Relaxed structures from a DFT study of interstitial H in a stack of orthorhombic Hf0.5Zr0.5O2 between TiN(111) electrodes

They can include metastable forms and reference structures, such as a clean host or a free molecule. Learned potentials proposed many of the starting structures, and made any amorphous part.

A periodic cell (HHf36N60O144Ti80Zr36, net moment 1.5 μB), relaxed in r2SCAN:
357
Lattice="15.1531 0 0 0 10.5307 0 -2.4378 1.1262 24.9902" pbc="T T T"
Ti 8.746 0.144 0.001
Ti 11.771 0.076 0
Ti 1.091 2.745 0.043
Ti 4.076 2.839 0.024
Ti 10.153 2.757 0.018
Ti 1.091 8.019 0.04
Ti 4.092 8.106 0.016
Ti 10.231 8.081 -0.002
Ti 2.659 0.164 0.081
Ti 2.649 5.423 0.073
N 10.214 6.288 1
N 1.108 1.014 1.144
N 10.247 1.013 1.089
N 13.251 1.045 1.096
N 4.145 1.074 1.125
N 7.174 1.077 1.051
N 2.593 3.666 1.142
N 5.638 3.715 1.076
N 8.686 3.689 1.062
N 11.72 3.657 1.067
N 14.735 3.659 1.102
N 1.106 6.282 1.141
N 4.135 6.335 1.122
N 7.166 6.337 1.065
N 13.234 6.289 1.073
N 2.596 8.933 1.147
N 8.687 8.932 1.068
N 11.737 8.909 1.095
N 14.748 8.928 1.125
N 5.647 8.975 1.096
Ti 10.209 4.574 2.246
Ti 8.687 7.178 2.227
Ti 2.615 1.938 2.34
Ti 5.648 1.947 2.271
Ti 8.682 1.923 2.268
Ti 11.732 1.921 2.276
Ti 14.74 1.909 2.325
Ti 1.11 4.545 2.328
Ti 7.175 4.547 2.26
Ti 13.239 4.529 2.278
Ti 4.135 4.567 2.323
Ti 2.611 7.198 2.34
Ti 5.65 7.215 2.263
Ti 11.728 7.184 2.263
Ti 14.738 7.167 2.328
Ti 1.096 9.818 2.33
Ti 4.148 9.832 2.322
Ti 7.175 9.819 2.266
Ti 10.21 9.827 2.304
Ti 13.24 9.792 2.297
N 5.656 0.189 3.513
N 8.7 0.172 3.504
N 11.726 0.161 3.534
N 7.177 2.807 3.501
N 10.211 2.798 3.509
N 13.23 2.796 3.544
N 5.655 5.446 3.512
N 8.7 5.433 3.488
N 11.719 5.424 3.51
N 7.185 8.069 3.498
N 10.212 8.052 3.507
N 13.225 8.054 3.549
N 2.612 0.161 3.572
N 14.739 0.165 3.569
N 1.097 2.796 3.577
N 4.131 2.802 3.556
N 2.612 5.425 3.573
N 14.737 5.424 3.56
N 1.094 8.06 3.576
N 4.132 8.061 3.55
Ti 7.189 1.022 4.705
Ti 8.704 3.677 4.717
Ti 7.176 6.311 4.696
Ti 10.204 6.327 4.745
Ti 8.697 8.946 4.721
Ti 1.11 1.034 4.843
Ti 4.131 1.036 4.793
Ti 13.205 1.02 4.802
Ti 10.202 1.055 4.763
Ti -0.417 3.683 4.787
Ti 2.63 3.686 4.826
Ti 5.645 3.663 4.761
Ti 11.707 3.676 4.781
Ti 1.116 6.3 4.835
Ti 4.129 6.293 4.8
Ti 13.198 6.285 4.788
Ti -0.417 8.949 4.799
Ti 2.628 8.941 4.818
Ti 5.659 8.943 4.756
Ti 11.714 8.937 4.793
N 5.695 1.936 5.933
N 8.699 1.913 5.931
N 10.206 4.53 5.934
N 7.188 4.576 5.874
N 5.67 7.198 5.928
N 8.692 7.169 5.926
N 10.199 9.793 5.941
N 7.179 9.854 5.899
N -0.434 1.914 6.007
N 2.639 1.889 6.016
N 11.719 1.946 5.969
N 4.156 4.532 5.997
N 1.102 4.558 6.006
N 13.183 4.584 6.002
N -0.44 7.181 5.996
N 2.627 7.159 5.997
N 11.711 7.206 5.968
N 1.093 9.82 6.01
N 4.144 9.793 5.957
N 13.17 9.849 6.01
Ti 7.226 2.854 7.019
Ti 5.724 5.426 7.004
Ti 8.688 5.381 7.047
Ti 7.196 8.102 6.987
Ti 5.635 10.723 6.998
Ti 1.097 2.812 7.147
Ti 4.209 2.789 7.147
Ti 10.226 2.76 7.121
Ti 13.255 2.86 7.101
Ti -0.461 5.418 7.118
Ti 11.635 5.492 7.093
Ti 10.21 8.021 7.114
Ti 1.082 8.074 7.147
Ti 4.198 8.081 7.115
Ti 13.239 8.121 7.094
Ti -0.492 10.679 7.132
Ti 8.695 10.666 7.051
Ti 11.61 10.767 7.105
Ti 2.649 5.375 7.174
Ti 2.672 10.61 7.179
H 7.198 1.096 8.024
O 5.819 9.003 8.13
O 5.835 3.698 8.184
O 7.165 6.348 8.158
O 1.214 1.107 8.355
O -0.556 3.515 8.449
O 1.158 6.395 8.37
O -0.585 8.773 8.448
O 4.236 0.921 8.484
O 9.972 1.017 8.478
O 8.723 3.626 8.45
O 9.953 6.277 8.465
O 8.709 8.813 8.451
Zr 2.683 2.267 9.551
Zr 10.486 4.496 9.571
Zr 0.738 4.727 9.587
Zr 2.624 7.551 9.574
Zr 10.446 9.76 9.587
Zr 0.714 9.987 9.583
Zr 8.168 1.888 9.717
Zr 13.131 1.745 9.835
Zr 13.105 7.031 9.827
Zr 8.101 7.111 9.779
Zr 4.84 9.658 9.783
Zr 4.944 4.426 9.853
O 6.691 0.613 10.638
O 6.645 3.193 10.722
O 11.742 3.206 10.715
O 6.658 5.85 10.704
O 6.617 8.446 10.7
O 11.719 8.474 10.711
O 11.729 0.569 10.808
O 11.715 5.84 10.818
O 1.787 0.726 11.006
O 1.391 3.278 10.981
O -0.807 5.569 11.039
O 1.773 5.986 11.037
O 1.327 8.562 11.025
O 9.179 5.778 11.074
O -0.801 10.823 11.079
O 9.208 11.024 11.114
O 4.016 2.912 11.157
O 9.196 3.127 11.17
O 3.957 8.167 11.249
O 9.179 8.383 11.167
O -1.1 2.819 11.442
O 14.007 8.062 11.479
O 4.394 10.707 11.591
O 4.395 5.432 11.652
Hf 7.741 9.763 11.93
Hf 5.555 1.805 11.994
Hf 12.914 4.423 12.044
Hf 7.754 4.478 11.968
Hf 5.518 7.091 12.025
Hf 10.586 1.843 12.052
Hf 10.584 7.114 12.067
Hf 12.903 9.69 12.055
Hf 0.491 1.795 12.207
Hf 2.713 4.451 12.179
Hf 0.475 7.067 12.223
Hf 2.715 9.712 12.161
O 11.905 0.625 13.316
O 6.903 0.674 13.25
O 6.469 3.304 13.261
O 11.529 3.272 13.292
O 6.901 5.942 13.272
O 11.91 5.892 13.312
O 11.518 8.537 13.295
O 6.463 8.58 13.254
O 1.439 3.173 13.475
O 1.777 5.803 13.505
O 1.433 8.438 13.495
O 1.775 11.073 13.492
O 9.539 1.373 13.808
O 8.856 4.005 13.766
O 9.534 6.629 13.799
O 8.848 9.274 13.758
O -0.602 1.286 13.921
O 4.538 1.411 13.907
O -1.246 3.979 13.867
O 3.783 3.958 13.939
O -0.603 6.547 13.935
O 4.543 6.687 13.941
O -1.254 9.248 13.883
O 3.778 9.234 13.945
Zr 7.845 2.247 14.567
Zr 12.899 2.211 14.625
Zr 10.517 4.844 14.598
Zr 5.468 4.874 14.562
Zr 7.837 7.519 14.559
Zr 12.9 7.482 14.628
Zr 5.461 10.14 14.556
Zr 10.5 10.114 14.597
Zr 2.849 2.171 14.73
Zr 2.84 7.445 14.739
Zr 0.402 4.797 14.766
Zr 0.407 10.067 14.758
O 6.49 3.493 15.848
O 6.483 8.756 15.847
O 6.872 0.848 15.856
O 11.887 0.854 15.901
O 11.529 3.483 15.88
O 6.879 6.111 15.861
O 11.889 6.118 15.893
O 11.525 8.751 15.878
O 1.772 0.863 16.014
O 1.439 3.485 16.038
O 1.772 6.13 16.023
O 1.433 8.754 16.047
O 8.879 8.089 16.341
O -1.219 2.809 16.41
O 8.882 2.822 16.351
O 4.451 5.433 16.367
O 9.509 5.434 16.383
O -1.226 8.07 16.42
O 4.448 10.704 16.364
O 9.499 10.706 16.383
O 3.834 2.812 16.459
O -0.614 5.442 16.5
O 3.83 8.082 16.465
O -0.617 10.709 16.495
Hf 5.514 1.896 17.105
Hf 10.521 1.902 17.142
Hf 7.838 4.525 17.131
Hf 5.511 7.16 17.099
Hf 10.523 7.172 17.128
Hf 7.828 9.796 17.126
Hf 2.815 4.544 17.223
Hf 12.867 4.523 17.172
Hf 2.815 9.81 17.224
Hf 12.863 9.791 17.173
Hf 0.426 1.899 17.264
Hf 0.425 7.166 17.273
O 6.508 3.237 18.406
O 11.512 3.269 18.438
O 6.837 5.881 18.43
O 11.866 5.902 18.445
O 6.493 8.508 18.418
O 11.509 8.529 18.433
O 6.835 11.148 18.442
O 1.752 5.819 18.529
O 1.754 11.089 18.521
O 11.858 11.161 18.458
O 1.443 3.192 18.594
O 1.447 8.458 18.599
O 4.447 1.35 18.792
O 4.444 6.618 18.779
O 9.48 1.391 18.887
O -1.259 3.984 18.919
O 3.833 3.962 18.927
O 8.841 3.999 18.927
O 9.48 6.639 18.867
O 3.831 9.234 18.935
O -1.259 9.253 18.919
O 8.84 9.268 18.89
O -0.617 1.352 19.011
O -0.615 6.618 19.018
Zr 7.839 2.229 19.742
Zr 12.869 2.246 19.725
Zr 5.459 4.872 19.668
Zr 10.485 4.895 19.697
Zr 7.842 7.479 19.703
Zr 12.864 7.515 19.72
Zr 5.447 10.149 19.686
Zr 10.47 10.15 19.709
Zr 2.883 2.164 19.776
Zr 0.386 4.813 19.795
Zr 2.897 7.428 19.78
Zr 0.39 10.079 19.788
O 1.703 0.953 21.042
O 6.433 3.549 21.001
O 11.414 3.544 21.06
O 4.203 5.776 21.112
O 1.71 6.216 21.056
O 6.77 6.152 21.096
O 11.884 6.174 21.065
O 6.426 8.788 21.063
O 11.443 8.818 21.055
O 4.185 11.037 21.129
O 6.739 11.429 21.102
O 11.904 11.444 21.092
O 1.409 3.592 21.244
O 1.399 8.855 21.245
O 8.923 8.203 21.333
O -1.262 2.974 21.412
O 3.87 3.088 21.431
O 9.404 5.622 21.378
O -1.254 8.237 21.411
O 3.862 8.338 21.439
O 9.418 10.911 21.367
O 8.847 2.926 21.477
O -0.714 5.521 21.492
O -0.701 10.788 21.491
Hf 7.893 9.801 22.121
Hf 0.285 1.939 22.177
Hf 5.333 1.995 22.218
Hf 7.878 4.619 22.168
Hf 2.852 4.739 22.234
Hf 0.277 7.189 22.189
Hf 5.351 7.226 22.217
Hf 2.832 9.969 22.223
Hf 10.488 2.011 22.268
Hf 12.793 4.638 22.277
Hf 10.47 7.26 22.277
Hf 12.816 9.887 22.259
O 12.201 3.034 23.625
O 11.078 5.648 23.59
O 4.601 5.677 23.61
O 12.222 8.306 23.624
O 10.972 10.945 23.627
O 4.737 11.059 23.644
O 6.347 3.049 23.664
O 1.629 5.747 23.668
O 1.627 11.026 23.657
O 7.767 10.996 23.769
O 0.2 3.047 23.856
O 0.211 8.323 23.857
Ti 10.781 3.923 24.92
Ti 4.726 4.008 24.921
Ti 9.313 6.498 24.918
Ti 6.193 6.572 24.924
Ti 10.839 9.197 24.936
Ti 4.681 9.279 24.919
Ti 3.207 1.295 24.982
Ti 12.323 1.29 24.967
Ti 3.224 6.589 24.965
Ti 12.338 6.563 24.954

A periodic cell (HHf36N60O144Ti80Zr36, net moment 1.1 μB), relaxed in r2SCAN:
357
Lattice="15.1531 0 0 0 10.5307 0 -2.4378 1.1262 24.9902" pbc="T T T"
Ti 11.774 0.083 -0.002
Ti 8.746 0.151 0
Ti 1.093 2.752 0.043
Ti 4.077 2.847 0.023
Ti 10.155 2.765 0.017
Ti 1.093 8.024 0.042
Ti 4.094 8.112 0.014
Ti 2.661 0.171 0.082
Ti 2.65 5.431 0.072
N 7.175 1.084 1.048
N 10.214 6.296 0.999
N 1.108 1.021 1.143
N 10.248 1.021 1.087
N 4.146 1.08 1.126
N 13.251 1.052 1.095
N 2.593 3.673 1.141
N 5.639 3.721 1.074
N 8.686 3.697 1.059
N 11.721 3.665 1.065
N 14.735 3.666 1.1
N 1.108 6.288 1.141
N 4.137 6.34 1.123
N 7.167 6.346 1.063
N 13.235 6.296 1.072
N 2.597 8.94 1.146
N 8.687 8.94 1.067
N 11.738 8.916 1.095
N 14.749 8.936 1.125
N 5.648 8.982 1.096
Ti 10.21 4.581 2.242
Ti 8.687 7.187 2.226
Ti 2.614 1.944 2.339
Ti 8.678 1.931 2.267
Ti 11.734 1.93 2.276
Ti 14.742 1.916 2.322
Ti 5.65 1.953 2.268
Ti 13.24 4.537 2.278
Ti 1.112 4.554 2.331
Ti 4.134 4.569 2.323
Ti 7.175 4.558 2.255
Ti 2.612 7.206 2.34
Ti 5.653 7.225 2.262
Ti 11.729 7.191 2.264
Ti 14.739 7.174 2.324
Ti 1.097 9.826 2.331
Ti 4.15 9.836 2.325
Ti 7.177 9.829 2.263
Ti 10.21 9.834 2.301
Ti 13.24 9.8 2.296
N 5.658 0.195 3.516
N 8.701 0.178 3.502
N 11.728 0.168 3.532
N 7.178 2.815 3.498
N 10.212 2.805 3.507
N 13.23 2.803 3.543
N 8.699 5.443 3.487
N 11.719 5.432 3.508
N 5.655 5.454 3.51
N 7.184 8.076 3.499
N 10.213 8.06 3.506
N 13.226 8.062 3.548
N 2.615 0.168 3.573
N 14.74 0.173 3.568
N 1.098 2.804 3.579
N 4.132 2.808 3.554
N 2.614 5.432 3.574
N 14.739 5.432 3.561
N 1.096 8.067 3.576
N 4.134 8.069 3.551
Ti 7.192 1.026 4.715
Ti 8.71 3.687 4.704
Ti 7.176 6.313 4.705
Ti 10.204 6.334 4.743
Ti 8.696 8.951 4.719
Ti 1.112 1.044 4.843
Ti 13.208 1.028 4.802
Ti 4.13 1.055 4.786
Ti 10.208 1.061 4.756
Ti -0.424 3.685 4.783
Ti 2.635 3.695 4.834
Ti 5.648 3.672 4.757
Ti 11.708 3.689 4.784
Ti 1.117 6.304 4.837
Ti 4.132 6.304 4.788
Ti 13.201 6.293 4.788
Ti 2.631 8.949 4.823
Ti 5.661 8.949 4.76
Ti 11.71 8.948 4.794
Ti -0.415 8.954 4.796
N 5.7 1.939 5.937
N 8.7 1.922 5.926
N 10.203 4.539 5.932
N 7.194 4.574 5.872
N 5.671 7.205 5.929
N 8.693 7.179 5.928
N 10.194 9.809 5.938
N 7.184 9.864 5.907
N -0.433 1.923 6.006
N 2.641 1.898 6.015
N 11.717 1.953 5.967
N 4.162 4.535 5.985
N 1.102 4.568 6.011
N 13.181 4.59 6.001
N -0.44 7.189 5.996
N 2.628 7.165 5.984
N 11.71 7.214 5.967
N 1.093 9.828 6.006
N 4.162 9.813 5.959
N 13.172 9.857 6.008
Ti 7.227 2.861 7.013
Ti 5.721 5.425 7.001
Ti 8.689 5.392 7.044
Ti 7.198 8.117 6.988
Ti 5.653 10.732 7.024
Ti 1.097 2.822 7.143
Ti 4.217 2.785 7.147
Ti 10.214 2.765 7.115
Ti 13.251 2.865 7.101
Ti -0.47 5.426 7.118
Ti 11.631 5.499 7.091
Ti 10.208 8.041 7.112
Ti 1.085 8.081 7.145
Ti 4.187 8.075 7.12
Ti 13.238 8.13 7.095
Ti -0.488 10.688 7.128
Ti 8.695 10.688 7.05
Ti 11.618 10.774 7.11
Ti 2.674 5.394 7.184
Ti 2.679 10.617 7.172
O 5.819 9.005 8.134
O 5.856 3.672 8.191
O 7.158 6.357 8.16
O 1.218 1.111 8.351
O -0.555 3.526 8.44
O 8.71 3.622 8.437
H 4.178 6.257 8.364
O 1.152 6.395 8.364
O -0.577 8.782 8.437
O 4.241 0.927 8.488
O 9.924 1.026 8.495
O 9.95 6.276 8.471
O 8.706 8.825 8.46
Zr 2.682 2.273 9.546
Zr 10.467 4.484 9.57
Zr 0.723 4.734 9.584
Zr 2.62 7.552 9.572
Zr 10.464 9.764 9.571
Zr 0.723 9.985 9.576
Zr 8.1 1.855 9.724
Zr 13.116 1.726 9.825
Zr 4.953 4.427 9.842
Zr 13.097 7.023 9.827
Zr 8.107 7.115 9.774
Zr 4.835 9.661 9.787
O 6.668 0.602 10.615
O 6.641 3.182 10.722
O 11.735 3.196 10.705
O 6.657 5.846 10.697
O 6.613 8.444 10.703
O 11.712 8.467 10.714
O 11.712 0.564 10.822
O 11.708 5.83 10.814
O 1.785 0.728 11.002
O 1.389 3.281 10.974
O -0.811 5.561 11.044
O 1.771 5.985 11.032
O 1.324 8.559 11.022
O 9.179 0.505 11.086
O 9.198 3.127 11.125
O 9.175 5.777 11.077
O -0.807 10.813 11.071
O 4.016 2.918 11.153
O 9.172 8.379 11.182
O 3.957 8.165 11.258
O -1.108 2.81 11.436
O 14.001 8.055 11.48
O 4.388 10.707 11.595
O 4.397 5.43 11.652
Hf 7.741 9.75 11.936
Hf 5.538 1.804 12.003
Hf 10.573 1.844 12.048
Hf 12.908 4.413 12.036
Hf 7.756 4.477 11.965
Hf 5.517 7.088 12.028
Hf 10.584 7.109 12.066
Hf 12.9 9.685 12.054
Hf 0.485 1.796 12.199
Hf 2.712 4.452 12.173
Hf 0.471 7.065 12.22
Hf 2.709 9.708 12.158
O 6.897 0.67 13.239
O 11.9 0.623 13.317
O 6.466 3.302 13.258
O 11.523 3.267 13.286
O 6.902 5.937 13.269
O 11.908 5.887 13.31
O 11.515 8.534 13.297
O 6.462 8.576 13.256
O 1.435 3.172 13.469
O 1.775 5.802 13.502
O 1.429 8.437 13.493
O 1.772 11.073 13.488
O 8.861 3.997 13.746
O 9.529 1.367 13.795
O 9.533 6.626 13.801
O 8.844 9.273 13.757
O -0.605 1.283 13.915
O 4.536 1.412 13.906
O -1.251 3.975 13.863
O 3.78 3.956 13.935
O -0.604 6.546 13.936
O 4.543 6.686 13.943
O -1.258 9.246 13.881
O 3.774 9.234 13.945
Zr 7.84 2.245 14.564
Zr 12.897 2.207 14.621
Zr 10.517 4.842 14.595
Zr 5.463 4.872 14.56
Zr 7.838 7.514 14.561
Zr 12.899 7.48 14.627
Zr 5.457 10.136 14.557
Zr 10.5 10.111 14.596
Zr 2.841 2.171 14.727
Zr 2.835 7.443 14.737
Zr 0.398 4.795 14.761
Zr 0.404 10.066 14.755
O 6.489 3.493 15.845
O 6.481 8.755 15.847
O 6.869 0.848 15.85
O 11.884 0.852 15.9
O 11.528 3.482 15.876
O 6.876 6.11 15.859
O 11.886 6.115 15.89
O 11.523 8.75 15.878
O 1.77 0.861 16.011
O 1.437 3.483 16.033
O 1.771 6.128 16.02
O 1.431 8.752 16.044
O 8.883 2.824 16.34
O 8.878 8.088 16.339
O -1.221 2.807 16.406
O 4.449 5.431 16.367
O 9.505 5.433 16.377
O -1.229 8.068 16.419
O 4.447 10.702 16.362
O 9.495 10.708 16.378
O 3.832 2.811 16.454
O -0.616 5.439 16.497
O 3.827 8.081 16.462
O -0.62 10.708 16.491
Hf 5.511 1.896 17.103
Hf 10.519 1.902 17.141
Hf 7.836 4.525 17.129
Hf 5.508 7.159 17.098
Hf 10.522 7.17 17.128
Hf 7.827 9.795 17.126
Hf 2.811 4.543 17.222
Hf 12.866 4.521 17.17
Hf 2.812 9.808 17.222
Hf 12.862 9.79 17.173
Hf 0.423 1.897 17.262
Hf 0.424 7.164 17.271
O 6.507 3.236 18.402
O 11.511 3.268 18.436
O 6.835 5.88 18.428
O 11.863 5.9 18.442
O 6.492 8.507 18.417
O 11.508 8.527 18.433
O 6.832 11.147 18.439
O 1.75 5.818 18.527
O 1.751 11.088 18.519
O 11.855 11.16 18.457
O 1.442 3.191 18.59
O 1.446 8.457 18.596
O 4.445 1.351 18.789
O 4.441 6.618 18.777
O 9.477 1.389 18.882
O -1.259 3.984 18.915
O 3.832 3.961 18.924
O 8.841 3.998 18.922
O 9.478 6.637 18.863
O 3.829 9.235 18.933
O -1.26 9.253 18.917
O 8.839 9.268 18.886
O -0.62 1.351 19.008
O -0.617 6.617 19.015
Zr 7.838 2.229 19.741
Zr 12.869 2.246 19.725
Zr 5.457 4.872 19.667
Zr 10.484 4.894 19.696
Zr 7.841 7.479 19.702
Zr 12.864 7.515 19.721
Zr 5.445 10.149 19.685
Zr 10.468 10.15 19.71
Zr 2.882 2.165 19.776
Zr 0.384 4.813 19.795
Zr 2.896 7.429 19.781
Zr 0.388 10.079 19.789
O 1.701 0.954 21.04
O 6.433 3.551 20.998
O 11.414 3.546 21.059
O 4.201 5.778 21.11
O 1.708 6.218 21.055
O 6.769 6.154 21.095
O 11.882 6.176 21.063
O 6.426 8.79 21.061
O 11.442 8.82 21.055
O 4.184 11.04 21.128
O 6.737 11.431 21.099
O 11.902 11.446 21.09
O 1.409 3.594 21.242
O 1.4 8.857 21.244
O 8.923 8.206 21.329
O -1.262 2.976 21.41
O 3.87 3.091 21.428
O 9.402 5.624 21.375
O -1.254 8.239 21.409
O 3.862 8.341 21.436
O 9.416 10.914 21.365
O 8.847 2.929 21.473
O -0.716 5.524 21.489
O -0.702 10.791 21.489
Hf 7.891 9.802 22.121
Hf 0.284 1.941 22.178
Hf 5.333 1.999 22.216
Hf 7.877 4.621 22.168
Hf 2.851 4.742 22.234
Hf 0.276 7.191 22.19
Hf 5.351 7.229 22.216
Hf 2.832 9.971 22.223
Hf 10.486 2.013 22.267
Hf 12.792 4.642 22.277
Hf 10.468 7.263 22.276
Hf 12.815 9.891 22.259
O 12.204 3.04 23.625
O 4.599 5.683 23.608
O 11.082 5.653 23.588
O 12.225 8.312 23.625
O 10.974 10.949 23.626
O 4.736 11.066 23.644
O 6.347 3.054 23.661
O 1.628 5.751 23.667
O 1.627 11.032 23.656
O 7.767 11.002 23.767
O 0.2 3.053 23.855
O 0.212 8.331 23.855
Ti 10.78 3.927 24.918
Ti 4.726 4.013 24.919
Ti 9.313 6.507 24.916
Ti 6.193 6.58 24.921
Ti 10.84 9.203 24.935
Ti 4.681 9.283 24.918
Ti 3.206 1.302 24.982
Ti 12.324 1.297 24.966
Ti 3.223 6.596 24.963
Ti 12.34 6.568 24.954
Ti 7.793 9.216 24.987
